Relaxed point defects in La3AlTe6 (Cmc21)

Each is one defect in a periodic cell, named by the atoms that it adds and removes. Nearby atoms may have rearranged, and its site needn't be the most stable one. Unless it was free, the lattice is the bulk crystal's, which may come from another functional.

One interstitial Al atom (Al7La18Te36, charge +2, atomic moments summing to 0.4 μB), loosely relaxed in r2SCAN:
61
Lattice="6.289 -7.7407 0 -6.289 -7.7407 0 0 0 -22.5129" pbc="T T T"
Te -0.011 -14.818 -21.554
Te -2.07 -7.216 -21.404
Te 2.017 -7.197 -21.376
Te -0.013 -3.37 -21.438
Te -2.104 -11.383 -21.306
Te 2.078 -11.391 -21.312
La -0.01 -9.271 -19.898
La -4.022 -6.227 -19.115
La 3.995 -6.217 -19.12
Al -0.02 -3.124 -18.817
Te -0.019 -0.666 -17.813
Te -0.003 -12.095 -17.706
Te -2.074 -8.282 -17.656
Te 2.046 -8.273 -17.651
Te -2.097 -4.103 -17.569
Te 2.052 -4.117 -17.564
La -0.03 -6.248 -16.184
La -4.037 -9.321 -15.441
La 3.994 -9.3 -15.415
Al 0.007 -12.418 -15.116
Te 0.005 -14.882 -14.092
Te -2.091 -11.448 -13.878
Te -2.068 -7.306 -13.92
Te 2.008 -7.274 -13.921
Te -0.045 -3.425 -13.859
Te 2.09 -11.455 -13.838
La -0.016 -9.355 -12.483
La 4.038 -6.265 -11.768
La -4.01 -6.288 -11.714
Al 0.101 -3.139 -11.291
Te 0.037 -0.659 -10.352
Te 2.204 -8.465 -10.282
Te 0.005 -12.133 -10.245
Te -1.999 -8.324 -10.149
Te 2.158 -4.143 -10.05
Te -2 -4.236 -9.906
La 0.294 -6.49 -8.868
La -4.056 -9.229 -7.999
La 4.115 -9.146 -7.89
Al -0.162 -12.355 -7.67
Al -2.06 -4.548 -7.193
Te 0.005 -14.765 -6.566
Te -2.015 -7.041 -6.458
Te 1.946 -11.328 -6.382
Te 2.052 -7.212 -6.387
Te -2.073 -11.21 -6.298
Te 0.156 -3.37 -6.344
La 0.047 -9.19 -4.72
La 3.99 -6.112 -4.12
La -4.107 -6.178 -4.048
Al -0.034 -3.053 -3.683
Te -0.047 -0.572 -2.783
Te -0.012 -12.024 -2.661
Te -2.105 -8.184 -2.691
Te 2.081 -8.15 -2.611
Te -2.146 -4.035 -2.567
Te 2.066 -4.032 -2.523
La -0.033 -6.152 -1.074
La -4.019 -9.241 -0.331
La 3.983 -9.228 -0.293
Al -0.015 -12.346 -0.02

Te in place of one La atom (Al6La17Te37, charge +1), loosely relaxed in r2SCAN:
60
Lattice="6.289 -7.7407 0 -6.289 -7.7407 0 0 0 -22.5129" pbc="T T T"
Te -0.042 -14.911 -21.541
Te -2.067 -7.136 -21.487
Te 0.012 -3.427 -21.492
Te -2.121 -11.402 -21.303
Te 2.038 -11.423 -21.342
Te 2 -7.329 -21.332
La -0.033 -9.343 -19.835
Te -3.525 -5.961 -19.327
La 4.02 -6.298 -19.116
Al 0.142 -3.141 -18.918
Te -2.203 -8.093 -17.767
Te -2.074 -4.045 -17.806
Te 0.058 -12.182 -17.72
Te -0.17 -0.842 -17.693
Te 1.937 -8.27 -17.558
Te 2.125 -4.126 -17.55
La -0.039 -6.185 -16.095
La -4.108 -9.277 -15.392
La 3.889 -9.2 -15.243
Al -0.039 -12.39 -15.111
Te -0.045 -14.839 -14.044
Te -2.091 -7.299 -13.926
Te -0.08 -3.395 -13.947
Te -2.114 -11.399 -13.847
Te 2.042 -11.432 -13.829
Te 1.951 -7.162 -13.815
La -0.033 -9.308 -12.356
La -4.019 -6.246 -11.62
La 3.998 -6.202 -11.599
Al -0.033 -3.133 -11.314
Te -0.015 -0.664 -10.309
Te 0.008 -12.102 -10.172
Te -2.05 -8.252 -10.109
Te 2.038 -8.259 -10.125
Te -2.098 -4.112 -10.054
Te 2.051 -4.1 -10.06
La -0.014 -6.228 -8.61
La -4.009 -9.28 -7.878
La 3.999 -9.274 -7.879
Al 0.033 -12.38 -7.561
Te 0.031 -14.844 -6.552
Te -0.002 -3.408 -6.456
Te 2.035 -7.259 -6.372
Te -2.047 -11.39 -6.323
Te 2.099 -11.412 -6.271
Te -2.033 -7.298 -6.301
La 0.029 -9.301 -4.819
La 4.06 -6.196 -4.192
La -3.962 -6.22 -4.077
Al 0.021 -3.082 -3.866
Te 0.032 -0.637 -2.821
Te 0.029 -12.1 -2.632
Te 2.113 -8.176 -2.638
Te -2.025 -4.064 -2.565
Te 2.168 -3.978 -2.649
Te -1.913 -8.178 -2.42
La 0.189 -6.059 -1.159
La -4.069 -9.256 -0.399
La 4.026 -9.243 -0.406
Al -0.073 -12.468 -0.037

Te in place of one La atom (Al6La17Te37, charge +3), loosely relaxed in r2SCAN:
60
Lattice="6.289 -7.7407 0 -6.289 -7.7407 0 0 0 -22.5129" pbc="T T T"
Te -0.042 -14.843 -21.557
Te 0.154 -3.411 -21.489
Te -1.83 -11.194 -21.363
Te 2.015 -7.517 -21.404
Te 2.194 -11.525 -21.157
Te -1.969 -7.168 -21.02
Te 0.293 -9.389 -20.056
La 3.982 -6.202 -19.201
La -4.104 -6.267 -18.871
Al -0.023 -3.106 -18.906
Te -0.105 -0.681 -17.823
Te -0.128 -12.078 -17.72
Te 1.847 -8.151 -17.739
Te 2.131 -3.968 -17.661
Te -2.075 -4.073 -17.627
Te -2.125 -7.981 -16.801
La 0.123 -5.937 -16.037
La 3.898 -9.328 -15.496
La -4.315 -9.532 -15.225
Al -0.196 -12.501 -15.144
Te -0.14 -14.932 -14.073
Te 2.017 -11.589 -14.077
Te 1.99 -7.355 -13.931
Te -2.166 -11.503 -13.764
Te -2.123 -7.573 -13.804
Te -0.318 -3.497 -13.82
La 0.152 -9.532 -12.384
La -4.235 -6.036 -11.692
La 3.909 -6.282 -11.62
Al -0.141 -3.087 -11.218
Te -2.067 -8.03 -10.597
Te -0.045 -0.602 -10.302
Te 2.044 -4.042 -10.157
Te -0.143 -12.062 -10.14
Te 1.98 -8.294 -10.098
Te -2.191 -4.06 -9.969
La 0.029 -6.143 -8.684
La -3.991 -9.273 -8.015
La 4.005 -9.204 -7.822
Al 0.008 -12.327 -7.509
Te 0.042 -14.807 -6.579
Te -2.024 -7.281 -6.559
Te 0.079 -3.328 -6.468
Te 2.057 -7.119 -6.387
Te -2.054 -11.303 -6.287
Te 2.102 -11.338 -6.305
La 0.068 -9.189 -4.904
La -3.95 -6.21 -4.239
La 4.064 -6.122 -4.151
Al 0.145 -3.057 -3.851
Te 0.084 -0.603 -2.82
Te 0.147 -12.046 -2.686
Te -1.993 -4.065 -2.695
Te -1.984 -8.166 -2.605
Te 2.114 -8.123 -2.614
Te 2.148 -4.037 -2.466
La -0.021 -6.143 -1.111
La 4.141 -9.379 -0.54
La -3.942 -9.131 -0.374
Al 0.125 -12.418 -0.118

Te in place of one La atom (Al6La17Te37, charge -1), loosely relaxed in r2SCAN:
60
Lattice="6.289 -7.7407 0 -6.289 -7.7407 0 0 0 -22.5129" pbc="T T T"
Te -0.017 -14.808 -21.537
Te 2.257 -6.968 -21.461
Te 2.051 -11.361 -21.359
Te -2.216 -6.869 -21.45
Te 0.028 -3.358 -21.418
Te -2.022 -11.28 -21.336
Te 0.016 -8.937 -21.21
La 4.057 -6.16 -18.954
La -4.065 -6.167 -18.94
Al 0.012 -3.076 -18.799
Te -0.008 -0.632 -17.763
Te -2.098 -8.211 -17.698
Te 2.095 -8.192 -17.691
Te -2.059 -4.057 -17.557
Te 0 -12.037 -17.516
Te 2.063 -4.07 -17.527
La -0.016 -6.291 -16.21
La -3.961 -9.25 -15.405
La 3.951 -9.248 -15.4
Al -0.01 -12.446 -14.97
Te -0.007 -14.9 -13.957
Te -0.007 -3.407 -13.923
Te 2.086 -11.436 -13.751
Te -2.01 -7.268 -13.832
Te 1.991 -7.261 -13.837
Te -2.097 -11.432 -13.734
La 0.002 -9.328 -12.351
La -4 -6.271 -11.613
La 3.983 -6.273 -11.622
Al -0.003 -3.146 -11.328
Te -0.003 -0.698 -10.253
Te -0.008 -12.153 -10.15
Te -2.041 -8.296 -10.087
Te 2.034 -8.297 -10.085
Te -2.074 -4.128 -10.045
Te 2.066 -4.131 -10.037
La -0.01 -6.24 -8.62
La -4.014 -9.302 -7.87
La 4.012 -9.296 -7.863
Al -0.007 -12.412 -7.551
Te 0.001 -14.871 -6.528
Te -2.051 -7.263 -6.366
Te 2.04 -7.255 -6.37
Te 0 -3.418 -6.405
Te -2.082 -11.415 -6.297
Te 2.078 -11.421 -6.314
La 0.005 -9.308 -4.878
La -3.989 -6.242 -4.11
La 3.993 -6.243 -4.119
Al 0.02 -3.157 -3.793
Te 0.011 -0.667 -2.798
Te 0.002 -12.123 -2.719
Te 2.088 -8.34 -2.661
Te -2.061 -8.323 -2.648
Te -2.039 -4.143 -2.533
Te 2.077 -4.133 -2.509
La 0.023 -6.334 -1.127
La 4.061 -9.248 -0.355
La -4.03 -9.2 -0.347
Al -0.012 -12.379 -0.109

Te in place of one La atom (Al6La17Te37, charge -3), relaxed in r2SCAN:
60
Lattice="6.289 -7.7407 0 -6.289 -7.7407 0 0 0 -22.5129" pbc="T T T"
Te -0.078 -14.795 -21.812
Te 2.08 -11.308 -21.646
Te -2.104 -11.272 -21.463
Te 2.134 -6.988 -21.492
Te -0.098 -3.24 -21.455
Te -2.117 -7.12 -21.417
La 0.097 -9.121 -20.154
La 4.314 -6.119 -19.257
Te 0.67 -12.019 -18.755
Al -0.191 -3.003 -18.79
Te 1.96 -4.192 -17.95
Te -1.772 -8.27 -17.766
Te 2.268 -8.209 -17.821
Te 0.17 -0.618 -17.712
Te -2.064 -4.181 -17.477
Te -1.115 -12.047 -16.633
La 0.111 -6.288 -16.26
La -3.561 -9.638 -15.742
La 4.189 -9.321 -15.599
Al -0.022 -12.547 -14.39
Te -1.944 -7.367 -13.954
Te 0.162 -3.433 -13.959
Te 2.188 -7.311 -13.928
Te 0.101 -15.058 -13.78
Te 2.204 -11.452 -13.712
Te -2.118 -11.397 -13.247
La 0.139 -9.282 -12.412
La -3.881 -6.387 -11.669
La 4.085 -6.406 -11.58
Al 0.137 -3.25 -11.361
Te 0.131 -12.248 -10.168
Te 0.087 -0.823 -10.218
Te -1.946 -8.404 -10.119
Te 2.089 -8.391 -10.087
Te -1.984 -4.202 -10.104
Te 2.141 -4.248 -9.963
La 0.023 -6.313 -8.625
La 4.089 -9.382 -7.876
La -3.972 -9.348 -7.891
Al 0.054 -12.479 -7.595
Te 0.018 -14.916 -6.557
Te -2.035 -11.459 -6.371
Te -2.058 -7.26 -6.403
Te 2.103 -7.326 -6.419
Te 0.058 -3.492 -6.447
Te 2.093 -11.437 -6.335
La -0.01 -9.303 -4.886
La -4.026 -6.242 -4.132
La 3.963 -6.225 -4.125
Al 0.013 -3.144 -3.84
Te -0.022 -0.657 -2.909
Te -0.03 -12.074 -2.814
Te -2.079 -8.263 -2.685
Te 1.949 -8.2 -2.668
Te -2.116 -4.058 -2.659
Te 2.062 -4.082 -2.544
La -0.123 -6.161 -1.071
La 3.982 -9.142 -0.437
La -4.021 -9.128 -0.323
Al -0.06 -12.313 -0.171

Te in place of one La atom (Al6La17Te37, charge +2, atomic moments summing to 0.6 μB), loosely relaxed in r2SCAN:
60
Lattice="6.289 -7.7407 0 -6.289 -7.7407 0 0 0 -22.5129" pbc="T T T"
Te 0.041 -14.838 -21.518
Te 0.092 -3.381 -21.491
Te -1.889 -11.25 -21.359
Te 2.233 -7.114 -21.45
Te 2.15 -11.434 -21.263
Te -2.032 -7.114 -21.138
Te 0.15 -9.194 -20.687
La 4.077 -6.187 -19.072
La -4.082 -6.17 -18.877
Al 0.032 -3.077 -18.904
Te 1.942 -8.127 -17.767
Te -0.016 -0.668 -17.789
Te 2.205 -3.898 -17.667
Te -0.042 -12.015 -17.636
Te -1.987 -4.087 -17.61
Te -2.079 -7.967 -16.792
La 0.28 -5.975 -16.091
La 3.874 -9.304 -15.515
La -4.292 -9.527 -15.212
Al -0.156 -12.532 -15.107
Te -0.144 -14.956 -14.02
Te 2.027 -11.575 -13.995
Te -2.099 -7.539 -13.881
Te -2.166 -11.539 -13.75
Te 1.973 -7.39 -13.845
Te -0.286 -3.514 -13.831
La 0.102 -9.542 -12.359
La -4.23 -6.08 -11.686
La 3.898 -6.311 -11.58
Al -0.137 -3.114 -11.232
Te -2.104 -8.076 -10.543
Te -0.058 -0.636 -10.278
Te -0.138 -12.101 -10.128
Te 1.95 -8.323 -10.066
Te 2.025 -4.08 -10.122
Te -2.201 -4.074 -9.983
La -0.023 -6.176 -8.678
La -4.006 -9.287 -7.995
La 3.992 -9.228 -7.813
Al -0.01 -12.362 -7.498
Te 0.029 -14.834 -6.549
Te -2.058 -7.289 -6.523
Te 2.026 -7.145 -6.383
Te 0.05 -3.349 -6.446
Te 2.085 -11.371 -6.3
Te -2.082 -11.345 -6.287
La 0.031 -9.229 -4.901
La -3.959 -6.213 -4.183
La 4.019 -6.184 -4.132
Al 0.082 -3.087 -3.824
Te 0.059 -0.617 -2.813
Te 0.077 -12.082 -2.705
Te -1.999 -8.202 -2.606
Te 2.061 -8.233 -2.628
Te -2.02 -4.082 -2.619
Te 2.126 -4.067 -2.505
La 0.014 -6.18 -1.112
La 4.111 -9.269 -0.463
La -3.98 -9.165 -0.396
Al 0.111 -12.436 -0.128

Te in place of one La atom (Al6La17Te37, charge -2, atomic moments summing to 0.6 μB), relaxed in r2SCAN:
60
Lattice="6.289 -7.7407 0 -6.289 -7.7407 0 0 0 -22.5129" pbc="T T T"
Te -0.077 -14.826 -21.784
Te 2.135 -11.387 -21.733
Te 2.165 -7.008 -21.454
Te -2.076 -11.298 -21.441
Te -0.113 -3.275 -21.432
Te -2.112 -7.195 -21.206
La 0.224 -9.24 -20.195
La 4.318 -6.103 -19.221
Te 0.751 -12.1 -18.793
Al -0.194 -3.034 -18.778
Te -1.849 -8.241 -17.985
Te 1.984 -4.163 -17.911
Te 2.22 -8.24 -17.788
Te 0.116 -0.63 -17.719
Te -2.069 -4.203 -17.471
Te -1.02 -11.852 -16.689
La 0.128 -6.258 -16.275
La -3.716 -9.549 -15.73
La 4.144 -9.345 -15.551
Al -0.026 -12.519 -14.441
Te -1.955 -7.405 -14.05
Te 0.159 -3.436 -13.971
Te 0.095 -15.04 -13.853
Te 2.163 -7.293 -13.929
Te 2.206 -11.458 -13.706
Te -2.138 -11.395 -13.312
La 0.132 -9.291 -12.411
La -3.883 -6.379 -11.692
La 4.079 -6.389 -11.584
Al 0.139 -3.241 -11.355
Te 0.137 -12.241 -10.179
Te 0.094 -0.806 -10.247
Te -1.951 -8.377 -10.14
Te 2.091 -8.381 -10.093
Te -1.98 -4.207 -10.116
Te 2.145 -4.241 -9.971
La 0.028 -6.313 -8.611
La 4.087 -9.385 -7.879
La -3.968 -9.343 -7.897
Al 0.056 -12.475 -7.594
Te 0.019 -14.916 -6.562
Te -2.035 -11.454 -6.371
Te 2.092 -7.354 -6.405
Te -2.054 -7.283 -6.374
Te 0.065 -3.49 -6.449
Te 2.086 -11.428 -6.321
La -0.019 -9.304 -4.845
La -4.024 -6.234 -4.123
La 3.958 -6.225 -4.138
Al 0.024 -3.139 -3.845
Te -0.013 -0.655 -2.907
Te -0.045 -12.079 -2.813
Te -2.103 -4.047 -2.657
Te -2.064 -8.194 -2.56
Te 1.919 -8.147 -2.63
Te 2.064 -4.073 -2.519
La -0.112 -6.099 -0.976
La 3.995 -9.147 -0.472
La -4.044 -9.176 -0.292
Al -0.059 -12.357 -0.187

La in place of one Te atom (Al6La19Te35, charge +1, atomic moments summing to 0.8 μB), loosely relaxed in r2SCAN:
60
Lattice="6.289 -7.7407 0 -6.289 -7.7407 0 0 0 -22.5129" pbc="T T T"
Al -0.008 -11.904 -22.214
Te 0.126 -14.704 -21.534
Te -0.305 -3.436 -21.452
Te 2.101 -7.58 -21.347
Te -2.373 -11.435 -21.152
Te -1.883 -7.26 -21.163
La -0.022 -9.483 -19.793
La 3.929 -6.314 -19.086
La -4.029 -6.456 -18.953
Al -0.118 -3.24 -18.806
Te -0.092 -0.774 -17.8
Te -0.014 -12.225 -17.712
Te -2.047 -8.481 -17.56
Te 1.976 -8.34 -17.591
Te 1.974 -4.201 -17.566
Te -2.187 -4.198 -17.543
La -0.075 -6.307 -16.104
La -4.101 -9.375 -15.338
La 3.954 -9.324 -15.338
Al -0.04 -12.441 -15.075
Te -0.045 -14.894 -14.06
Te -2.137 -7.313 -13.895
Te 2.001 -7.267 -13.877
Te -0.081 -3.474 -13.903
Te -2.111 -11.45 -13.833
Te 2.027 -11.444 -13.833
La -0.036 -9.31 -12.391
La -4.021 -6.22 -11.619
La 3.979 -6.246 -11.641
Al -0.027 -3.141 -11.3
Te 0.001 -0.655 -10.329
Te -0.034 -12.082 -10.224
Te 2.025 -8.275 -10.133
Te -2.022 -8.219 -10.133
Te 2.087 -4.087 -10.077
Te -2.095 -4.091 -10.016
La 0.029 -6.205 -8.641
La -3.987 -9.231 -7.931
La 4.032 -9.182 -7.908
Al -0.015 -12.29 -7.622
Te 0.032 -14.752 -6.628
Te 0.031 -3.338 -6.479
Te 2.035 -11.234 -6.384
Te -2.013 -7.242 -6.373
Te 2.059 -7.182 -6.352
Te -2.054 -11.306 -6.302
La -0.003 -9.192 -4.809
La -4.02 -6.001 -4.302
La 4.118 -6.094 -4.206
Al 0.247 -2.952 -3.921
Te 0.174 -0.5 -2.914
Te 2.127 -8.106 -2.672
Te -1.885 -3.878 -2.713
Te 2.248 -3.944 -2.566
Te 0.106 -12.015 -2.53
Te -2.076 -7.803 -2.444
La 0.261 -6.1 -1.035
La 4.26 -9.013 -0.603
La -3.613 -5.308 -0.454
La -4.007 -9.197 -0.318

La in place of one Te atom (Al6La19Te35, charge +3), loosely relaxed in r2SCAN:
60
Lattice="6.289 -7.7407 0 -6.289 -7.7407 0 0 0 -22.5129" pbc="T T T"
La -4.987 -7.873 -22.372
Te -1.311 -13.726 -22.221
Te 0.387 -3.246 -21.749
Te 1.974 -11.53 -21.351
Te -2.067 -8.184 -21.152
Te 1.796 -7.224 -21.13
La 0.352 -9.354 -19.33
La 4.074 -6.112 -19.084
Al 0.441 -2.867 -19.131
Te -5.829 -7.984 -18.952
La -3.375 -5.909 -18.936
Te -1.616 -3.627 -17.657
Te 0.285 -12.151 -17.605
Te 2.395 -3.766 -17.648
Te 2.374 -8.008 -17.367
Te -1.68 -7.986 -17.335
La 0.261 -5.888 -15.9
La -3.794 -9.114 -15.214
Al 0.043 -12.368 -14.976
La 3.995 -9.312 -14.999
Te 0.04 -14.869 -14.127
Te -2.083 -11.398 -13.799
Te 0.17 -3.263 -13.799
Te 2.038 -7.246 -13.687
Te -1.96 -7.02 -13.731
Te 2.039 -11.385 -13.637
La -0.091 -9.231 -12.227
La -4.108 -6.226 -11.495
La 3.884 -6.095 -11.43
Al -0.07 -3.038 -11.168
Te -0.171 -0.563 -10.214
Te -0.078 -12.021 -10.092
Te -2.243 -3.975 -10.07
Te -2.202 -8.277 -9.995
Te 1.857 -8.083 -10.014
Te 1.931 -4.033 -9.844
La -0.282 -6.106 -8.563
La -4.26 -9.151 -7.773
La 3.751 -9.2 -7.814
Al -0.247 -12.266 -7.487
Te -0.291 -14.747 -6.496
Te -0.285 -3.31 -6.371
Te -2.384 -11.332 -6.28
Te 1.725 -7.176 -6.328
Te -2.378 -7.033 -6.257
Te 1.787 -11.241 -6.214
La -0.381 -9.129 -4.946
La 3.69 -6.256 -4.185
La -4.431 -6.09 -4.067
Al -0.398 -3.028 -3.81
Te -0.487 -11.703 -2.924
Te -0.368 -0.577 -2.75
Te 1.62 -4.313 -2.707
Te 1.624 -8.286 -2.542
Te -2.667 -8.238 -2.406
Te -2.364 -4.13 -2.41
Al 1.025 -12.762 -1.035
La -0.345 -6.362 -0.952
La -2.575 -10.896 -0.682
La 3.683 -9.176 -0.442

La in place of one Te atom (Al6La19Te35, charge +5), relaxed in r2SCAN:
60
Lattice="6.289 -7.7407 0 -6.289 -7.7407 0 0 0 -22.5129" pbc="T T T"
Al -0.251 -12.247 -22.402
Te 0.206 -14.816 -21.573
Te -0.24 -3.585 -21.432
Te 1.929 -7.36 -21.271
Te 2.039 -11.346 -21.162
Te -2.212 -11.312 -21.088
La 0.051 -9.396 -19.47
La 3.823 -6.236 -18.929
La -4.29 -6.022 -18.81
Al -0.133 -3.082 -18.762
Te -2.209 -8.085 -17.887
Te -0.139 -0.602 -17.799
Te 1.977 -4.032 -17.585
Te -0.243 -12.035 -17.492
Te -2.217 -3.972 -17.505
Te 1.968 -8.238 -17.429
La -0.099 -6.112 -16.038
La -4.047 -9.297 -15.361
La 3.975 -9.232 -15.174
Al -0.076 -12.367 -14.848
Te -0.001 -14.867 -14.014
Te -2.116 -7.277 -13.95
Te -0.01 -3.396 -13.922
Te 2.073 -11.403 -13.771
Te 1.985 -7.128 -13.842
Te -2.169 -11.375 -13.706
La -0.003 -9.26 -12.414
La 4.028 -6.254 -11.609
La -4.001 -6.23 -11.613
Al 0.04 -3.154 -11.307
Te 0.06 -0.693 -10.312
Te 0.022 -12.088 -10.217
Te 2.067 -8.322 -10.165
Te -2.004 -8.242 -10.14
Te -2.03 -4.155 -10.066
Te 2.123 -4.15 -10.068
La 0.07 -6.27 -8.703
La -3.927 -9.382 -8.005
La 4.088 -9.316 -8.035
Al 0.057 -12.402 -7.663
Te 0.087 -14.896 -6.679
Te 0.052 -3.465 -6.521
Te 2.159 -11.438 -6.384
Te 2.096 -7.342 -6.396
Te -1.961 -11.442 -6.293
Te -1.862 -7.446 -6.294
La 0.173 -9.395 -4.883
La -3.978 -6.284 -4.557
La 4.16 -6.321 -4.384
Al 0.211 -3.006 -4.031
Te 2.33 -4.035 -2.838
Te 0.13 -0.628 -2.837
Te 2.215 -8.259 -2.664
Te -1.866 -4.03 -2.704
Te 0.144 -12.128 -2.494
Te -1.977 -8.022 -1.969
La 0.497 -6.086 -1.234
La -3.661 -5.628 -0.867
La -4.221 -9.726 -0.494
La 4.049 -9.157 -0.354

La in place of one Te atom (Al6La19Te35, charge -1), loosely relaxed in r2SCAN:
60
Lattice="6.289 -7.7407 0 -6.289 -7.7407 0 0 0 -22.5129" pbc="T T T"
Al 0.098 -11.894 -22.092
Te 0.141 -14.76 -21.54
Te 2.113 -7.566 -21.36
Te -0.252 -3.473 -21.448
Te -2.329 -11.43 -21.151
Te -1.905 -7.245 -21.177
La -0.018 -9.439 -19.817
La 3.96 -6.323 -19.127
La -4.08 -6.467 -18.97
Al -0.111 -3.246 -18.817
Te -0.11 -0.77 -17.807
Te -0.02 -12.202 -17.711
Te -2.015 -8.457 -17.554
Te 1.975 -8.318 -17.586
Te -2.187 -4.194 -17.559
Te 1.982 -4.193 -17.57
La -0.081 -6.288 -16.119
La -4.134 -9.321 -15.415
La 3.988 -9.299 -15.386
Al -0.045 -12.41 -15.09
Te -0.048 -14.863 -14.062
Te -2.12 -11.416 -13.851
Te -2.133 -7.297 -13.889
Te 1.996 -7.257 -13.879
Te -0.071 -3.451 -13.899
Te 2.032 -11.422 -13.843
La -0.035 -9.298 -12.4
La 3.986 -6.23 -11.676
La -4.03 -6.209 -11.642
Al -0.023 -3.138 -11.304
Te -0.002 -0.645 -10.338
Te -0.04 -12.073 -10.221
Te 2.03 -8.255 -10.133
Te -2.026 -8.208 -10.138
Te 2.088 -4.085 -10.068
Te -2.093 -4.087 -10.017
La 0.026 -6.2 -8.611
La -3.989 -9.215 -7.916
La 4.032 -9.171 -7.89
Al -0.017 -12.287 -7.61
Te 0.03 -14.76 -6.639
Te 0.034 -3.336 -6.479
Te 2.04 -11.242 -6.383
Te -2.01 -7.236 -6.362
Te -2.067 -11.311 -6.305
Te 2.061 -7.181 -6.342
La -0.012 -9.214 -4.773
La -4.055 -6.022 -4.259
La 4.16 -6.1 -4.164
Al 0.243 -3 -3.89
Te 0.166 -0.542 -2.898
Te 2.124 -8.115 -2.676
Te -1.908 -3.912 -2.727
Te 0.104 -12.058 -2.54
Te 2.256 -3.98 -2.544
Te -2.089 -7.853 -2.45
La 0.211 -6.128 -1.042
La 4.231 -9.094 -0.602
La -3.654 -5.308 -0.451
La -4.035 -9.215 -0.288

La in place of one Te atom (Al6La19Te35, charge +2, atomic moments summing to 0.4 μB), loosely relaxed in r2SCAN:
60
Lattice="6.289 -7.7407 0 -6.289 -7.7407 0 0 0 -22.5129" pbc="T T T"
Al -0.001 -11.895 -22.246
Te 0.224 -14.668 -21.551
Te -0.364 -3.414 -21.481
Te 2.09 -7.546 -21.337
Te -2.353 -11.432 -21.163
Te -1.947 -7.231 -21.157
La -0.019 -9.466 -19.765
La 3.925 -6.305 -19.051
La -4.028 -6.508 -18.836
Al -0.139 -3.239 -18.816
Te -0.113 -0.78 -17.798
Te -0.011 -12.225 -17.711
Te 1.976 -8.335 -17.586
Te -2.203 -4.196 -17.553
Te 1.962 -4.187 -17.588
Te -2.036 -8.505 -17.533
La -0.074 -6.295 -16.084
La -4.108 -9.392 -15.3
La 3.945 -9.328 -15.309
Al -0.043 -12.445 -15.063
Te -0.045 -14.902 -14.06
Te -2.143 -7.315 -13.895
Te 1.997 -7.264 -13.874
Te -0.091 -3.487 -13.899
Te -2.115 -11.458 -13.828
Te 2.026 -11.45 -13.829
La -0.038 -9.312 -12.393
La 3.981 -6.25 -11.639
La -4.022 -6.22 -11.613
Al -0.029 -3.144 -11.294
Te 0.002 -0.658 -10.328
Te -0.038 -12.082 -10.225
Te 2.024 -8.279 -10.137
Te -2.022 -8.223 -10.134
Te 2.091 -4.09 -10.082
Te -2.098 -4.096 -10.016
La 0.03 -6.206 -8.663
La -3.986 -9.247 -7.949
La 4.032 -9.2 -7.929
Al -0.021 -12.292 -7.632
Te 0.025 -14.764 -6.643
Te 0.029 -3.362 -6.487
Te 2.033 -11.251 -6.384
Te -1.997 -7.259 -6.369
Te 2.057 -7.2 -6.361
Te -2.052 -11.311 -6.293
La 0.013 -9.202 -4.823
La -4.042 -6.052 -4.372
La 4.109 -6.12 -4.245
Al 0.256 -2.974 -3.948
Te 0.188 -0.524 -2.921
Te 2.119 -8.108 -2.654
Te -1.919 -3.82 -2.727
Te 2.26 -3.963 -2.588
Te 0.153 -12.049 -2.512
Te -2.103 -7.771 -2.413
La 0.263 -6.08 -1.032
La 4.285 -8.891 -0.589
La -4.005 -9.272 -0.352
La -3.527 -5.171 -0.442

La in place of one Te atom (Al6La19Te35, charge +4, atomic moments summing to 0.5 μB), relaxed in r2SCAN:
60
Lattice="6.289 -7.7407 0 -6.289 -7.7407 0 0 0 -22.5129" pbc="T T T"
Al -0.153 -12.289 -22.44
Te 0.183 -14.878 -21.542
Te -0.236 -3.625 -21.422
Te 1.916 -7.332 -21.292
Te -2.142 -11.324 -21.165
Te 2.096 -11.305 -21.106
La 0.066 -9.386 -19.522
La 3.849 -6.232 -18.99
La -4.284 -6.027 -18.841
Al -0.132 -3.102 -18.776
Te -2.198 -8.088 -17.895
Te -0.131 -0.62 -17.797
Te 1.99 -4.044 -17.599
Te -0.227 -12.035 -17.507
Te 1.992 -8.234 -17.454
Te -2.199 -3.998 -17.479
La -0.079 -6.127 -16.059
La -4.041 -9.301 -15.384
La 3.985 -9.234 -15.196
Al -0.069 -12.367 -14.869
Te 0.005 -14.865 -14.026
Te -2.107 -7.285 -13.958
Te 0.001 -3.395 -13.922
Te 2.076 -11.401 -13.777
Te 1.993 -7.139 -13.846
Te -2.162 -11.376 -13.717
La 0.001 -9.262 -12.409
La 4.027 -6.252 -11.611
La -3.996 -6.234 -11.62
Al 0.044 -3.153 -11.304
Te 0.057 -0.689 -10.315
Te 0.026 -12.093 -10.222
Te 2.065 -8.311 -10.158
Te -2.008 -8.244 -10.136
Te -2.032 -4.151 -10.072
Te 2.122 -4.149 -10.059
La 0.058 -6.269 -8.668
La -3.935 -9.362 -7.972
La 4.078 -9.31 -8.005
Al 0.047 -12.402 -7.656
Te 0.07 -14.89 -6.663
Te 0.048 -3.46 -6.517
Te 2.146 -11.437 -6.393
Te 2.085 -7.353 -6.377
Te -1.98 -11.442 -6.305
Te -1.886 -7.438 -6.264
La 0.151 -9.408 -4.846
La -4.014 -6.262 -4.48
La 4.142 -6.302 -4.332
Al 0.199 -3.029 -4.008
Te 2.328 -4.007 -2.806
Te 0.102 -0.64 -2.846
Te -1.898 -4.01 -2.715
Te 0.137 -12.144 -2.578
Te 2.19 -8.243 -2.639
Te -1.987 -8.023 -1.987
La 0.442 -6.044 -1.254
La -3.693 -5.626 -0.819
La -4.24 -9.637 -0.45
La 4.051 -9.179 -0.345
